Relaxed surfaces of Sb4InI3Cd6 (R3)

Miller indices refer to the conventional cell with roughly a = 12.6 Å, c = 11.6 Å. A slab's termination, or an adsorbate's site, needn't be the most stable one. Unless it was free, the lattice is the bulk crystal's, which may come from another functional.

A (11-20) slab (12 Cd, 6 I, 2 In and 8 Sb atoms), relaxed in r2SCAN with the first 12 atoms held:
28
Lattice="8.1974 0 0 -2.7684 10.1998 0 0 0 26.0288" pbc="T T F"
Cd 1.149 0.51 10.648
Sb 2.792 2.707 10.794
In 5.461 2.559 11.673
Sb 6.784 5.045 11.673
Cd 1.202 4.411 12.237
I 2.625 7.145 12.572
I -1.476 9.328 13.457
Cd 5.516 6.478 13.649
Sb 5.332 1.356 14.213
Cd 1.362 9.123 14.648
I 1.282 3.496 15.257
Cd 7.763 0.918 15.4
I 0.056 4.509 7.073
Sb 4.079 6.547 7.409
Cd 7.314 2.33 8.322
Cd 2.869 4.507 8.724
I -0.137 8.594 9.144
Cd 6.094 6.206 9.244
Cd 2.818 8.186 9.209
Sb 6.632 0.475 10.104
Cd 4.309 3.052 16.127
Sb 5.287 5.68 16.288
Cd -0.187 5.819 16.449
Sb 1.432 7.884 17.143
In 4.25 8.063 17.301
Cd -0.31 9.879 17.924
Sb 8.005 0.281 18.12
I 3.85 2.115 18.751

A (11-20) slab (24 Cd, 12 I, 4 In and 16 Sb atoms), relaxed in r2SCAN with the first 20 atoms held:
56
Lattice="10.5688 0 0 4.2944 15.8223 0 0 0 26.9134" pbc="T T F"
Cd 2.338 6.669 11.533
Cd 4.485 14.58 11.533
Sb 4.029 4.507 11.679
Sb 6.176 12.418 11.679
Sb 5.239 0.043 12.558
In 3.186 1.971 12.558
Sb 7.386 7.954 12.558
In 5.333 9.882 12.558
Cd 6.089 5.596 13.122
Cd 8.236 13.507 13.122
I 8.355 3.506 13.457
I 10.502 11.417 13.457
I 11.536 6.893 14.341
I 13.683 14.804 14.341
Cd 6.954 0.891 14.533
Cd 9.101 8.802 14.533
Sb 2.059 2.41 15.097
Sb 4.206 10.322 15.097
Cd 10.595 4.207 15.532
Cd 12.742 12.118 15.532
I 3.234 3.339 7.293
I 6.492 6.68 8.006
Sb 9.487 10.217 8.27
I 8.502 14.762 8.291
Sb 7.48 2.297 8.364
Cd 2.504 1.165 8.84
Cd 4.622 8.132 9.236
Cd 5.455 3.853 9.344
Cd 7.925 12.027 9.579
Cd 11.511 10.959 9.943
Cd 6.479 0.392 10.051
I 10.457 5.837 10.12
Cd 8.705 8.324 10.099
I 12.605 13.692 10.081
Cd 9.316 3.001 10.248
Sb 0.891 1.355 11.021
Sb 3.007 9.303 11.003
I 5.143 5.845 16.205
I 7.294 13.68 16.171
Cd 3.027 8.238 16.449
Cd 1.063 0.273 16.537
Cd 4.311 3.003 16.474
Cd 6.083 10.868 17.027
Sb 8.411 9.288 17.191
Sb 6.288 1.265 17.254
Cd 7.758 6.645 17.333
Cd 9.852 14.441 17.313
Sb 9.237 4.442 17.968
Sb 11.547 12.446 18.048
In 8.814 1.66 18.312
In 10.921 9.726 18.313
Cd 11.297 6.015 18.726
Cd 13.92 13.549 18.91
Sb 0.316 0.135 19.224
Sb 2.398 8.07 19.181
I 5.283 11.523 19.687

A (10-11) slab (12 Cd, 6 I, 2 In and 8 Sb atoms), relaxed in r2SCAN with the first 12 atoms held:
28
Lattice="8.1974 0 0 -1.3842 8.0797 0 0 0 29.5012" pbc="T T F"
I -0.102 2.646 11.715
Cd 2.929 1.884 11.939
I 1.241 7.031 12.849
Cd 4.132 5.775 13.012
Sb 3.907 3.27 14.1
Cd 6.578 2.694 14.4
I 5.337 7.723 15.101
Cd -0.022 6.67 15.694
Sb 0.024 3.968 16.197
In 2.692 3.193 16.636
Sb 2.564 0.463 17.306
Cd 3.611 7.346 17.717
I -0.126 1.313 7.374
Sb 1.11 5.484 7.785
Cd 2.374 0.11 8.268
In 3.407 4.892 9.191
Sb 3.918 2.115 9.382
Cd 6.409 0.953 9.657
Cd -0.43 5.291 10.046
Sb 5.296 6.425 10.607
Cd 6.645 4.15 18.41
Sb 3.969 4.76 18.643
I 6.883 1.046 19.513
Cd 1.862 0.257 19.971
Cd 2.366 3.818 20.686
I -0.146 5.419 20.772
Cd 4.705 1.458 21.15
Sb 2.344 1.62 22.374

A (21-34) slab (30 Cd, 15 I, 5 In and 20 Sb atoms), relaxed in r2SCAN with the first 14 atoms held:
70
Lattice="8.1974 0 0 -2.7684 27.0626 0 0 0 24.3769" pbc="T T F"
Cd -0.182 14.671 11.914
Cd 5.516 6.416 11.998
I 2.625 7.665 12.21
Cd 2.929 10.735 12.196
I -0.102 11.529 12.205
Cd 4.995 18.152 12.233
Sb 2.564 19.417 12.19
Sb 0.024 23.092 12.154
I 5.337 27.004 12.204
Sb 5.291 3.702 12.307
Sb 5.4 15.433 12.288
In 2.692 22.222 12.348
Cd -0.235 3.064 12.425
Cd -0.022 25.823 12.463
Sb 2.371 7.617 6.817
Sb 0.178 0.013 7.054
Sb 4.343 3.612 7.186
Sb 5.129 15.067 7.204
Cd 6.541 1.978 7.266
I -0.198 22.519 7.367
I -0.089 11.514 7.617
I 2.733 19.256 7.648
Cd 2.115 1.85 7.74
In 4.534 6.405 8.032
Cd 2.547 10.036 8.108
Cd -0.556 14.516 8.121
Cd 5.172 17.604 8.112
Cd 2.36 22.074 8.382
Cd 0.852 6.715 8.919
Cd 4.438 26.096 9.396
Sb 6.531 7.536 9.684
Cd 6.357 10.32 9.678
I 1.043 3.873 9.849
Sb 3.963 11.631 9.822
In 4.21 14.453 9.841
Sb 1.466 15.269 9.804
Cd 4.383 2.919 9.89
I -1.462 19.252 9.924
I 1.298 26.955 9.853
Cd -1.545 22.48 9.959
Sb 4.033 23.358 10.054
Cd 1.38 17.968 10.167
Cd 4.153 14.081 14.333
Cd -1.558 22.405 14.287
Sb 1.444 3.901 14.424
Sb 4.033 0.144 14.474
I 6.679 7.617 14.493
I 1.373 15.486 14.517
I -1.493 19.256 14.595
Sb 3.976 11.381 14.665
Cd 1.737 18.748 14.738
Sb 4.011 23.104 14.68
In 4.085 2.98 14.817
Cd 3.61 25.831 14.781
Cd 1.499 6.645 14.9
Cd 6.619 10.574 15.039
Cd 7.626 3.5 16.186
Cd -0.149 13.741 16.18
Cd -0.355 25.866 16.176
In 2.173 10.212 16.421
Cd 4.67 18.221 16.435
Cd 2.71 21.5 16.452
I 5.597 15.472 16.739
Cd 4.519 6.183 16.77
I -0.125 23.069 16.892
I 5.323 26.886 16.936
Sb 5.19 3.566 17.333
Sb -0.218 11.323 17.346
Sb 2.263 7.637 17.366
Sb 2.259 18.992 17.443

A (10-10) slab (18 Cd, 9 I, 3 In and 12 Sb atoms), relaxed in r2SCAN with the first 16 atoms held:
42
Lattice="11.5547 0 0 0 12.5334 0 0 0 24.8769" pbc="T T F"
Sb 11.405 11.655 10.451
I 7.54 1.784 10.808
Cd 4.458 1.976 11.084
Sb 3.702 4.606 11.231
Cd 0.99 4.317 11.567
I 11.392 7.166 11.836
Cd 8.31 6.831 11.865
Cd 4.458 9.994 12.061
I 7.54 9.851 12.365
In 0.973 0 12.876
Sb 3.789 0 12.876
Sb 11.405 2.54 13.328
Cd 8.693 2.975 13.41
Cd 4.841 5.242 13.651
Sb 7.553 5.388 14.069
I 3.689 8.05 14.426
Sb 7.787 11.266 7.287
I 11.405 7.899 7.356
Cd 8.697 8.737 7.766
I 3.828 1.056 8.173
Cd 5.404 10.55 8.309
I 11.468 3.576 8.599
Cd 1.136 0.905 8.919
Sb 7.692 6.469 9.128
Cd 8.747 3.98 9.423
Sb 3.658 8.925 9.619
Cd 0.873 9.189 9.722
In 4.986 6.519 9.75
Cd 8.673 11.411 9.911
Sb 11.405 10.774 14.752
Cd 0.669 8.134 14.947
I 7.535 0.874 15.205
Cd 0.657 4.24 15.334
Cd 4.444 0.603 15.543
Cd 8.795 10.735 15.702
I 3.646 3.637 15.758
In 8.915 6.877 16.082
Cd 1.711 11.347 16.644
Sb 11.533 6.332 16.919
Cd 5.264 9.909 16.957
Sb 7.766 8.963 17.519
Sb 3.896 12.05 18.017

A (14-50) slab (30 Cd, 15 I, 5 In and 20 Sb atoms), relaxed in r2SCAN with the first 28 atoms held:
70
Lattice="11.5547 0 0 -3.8516 19.1452 0 0 0 26.4928" pbc="T T F"
Cd 8.31 4.19 11.724
Cd 8.693 12.131 11.814
Sb 3.702 17.887 11.927
I 3.689 1.37 12.038
I -0.163 4.107 12.049
In 4.824 6.838 12.044
Sb 7.64 6.838 12.044
Sb 3.702 9.417 12.008
Cd 0.99 9.86 12.006
I 7.54 15.036 12.045
Cd 0.607 1.047 12.129
Sb -0.15 12.354 12.197
Cd 4.458 15.276 12.279
Cd 0.99 17.667 12.311
Cd 4.458 11.027 14.092
Cd 4.841 18.969 14.183
Sb 3.702 5.579 14.296
I 7.54 2.728 14.413
I -0.163 8.208 14.406
I 7.54 10.944 14.418
In 0.973 13.675 14.413
Sb 3.789 13.675 14.413
Sb -0.15 16.254 14.376
Cd -2.862 16.697 14.375
Cd 8.31 7.884 14.497
Sb 11.405 0.046 14.566
Cd 4.458 2.969 14.648
Cd 0.99 5.359 14.68
Sb 0.084 4.436 6.588
I 7.91 6.905 7.163
I 3.729 1.183 7.512
Cd 1.049 2.187 7.782
Cd 9.295 4.099 7.889
Cd 5.583 6.249 8.33
Cd 0.988 5.708 8.852
Sb 7.789 11.34 9.298
Sb -0.011 0.199 9.516
Sb 7.53 2.725 9.495
Cd 4.719 2.887 9.586
I 3.828 13.916 9.582
I -0.094 16.398 9.576
I -0.185 8.216 9.788
Sb 3.596 5.413 9.891
In 8.835 0.375 10.131
Cd 8.319 8.797 10.191
Cd -2.813 16.95 10.284
Cd 5.375 10.836 10.395
Cd 1.166 13.809 10.379
Cd 0.707 18.306 15.987
In 1.379 1.721 16.234
Cd 8.848 4.735 16.389
I 7.535 15.004 16.527
Cd 4.701 6.75 16.602
Sb -0.151 12.336 16.593
I 3.672 17.833 16.565
Sb -0.125 4.007 16.848
I 3.745 9.704 16.753
Cd 4.442 14.753 16.912
Sb 7.466 7.009 16.974
Sb 4.001 1.598 17.058
Cd 0.685 9.77 17.229
Cd 8.784 12.453 17.509
Cd 1.702 13.259 18.347
Cd 0.813 6.094 18.42
In 8.929 8.789 18.631
Cd 5.253 11.9 18.924
I 3.626 5.719 19.029
Sb -0.013 8.43 19.531
Sb 3.892 14.214 19.556
Sb 7.761 11.102 19.657
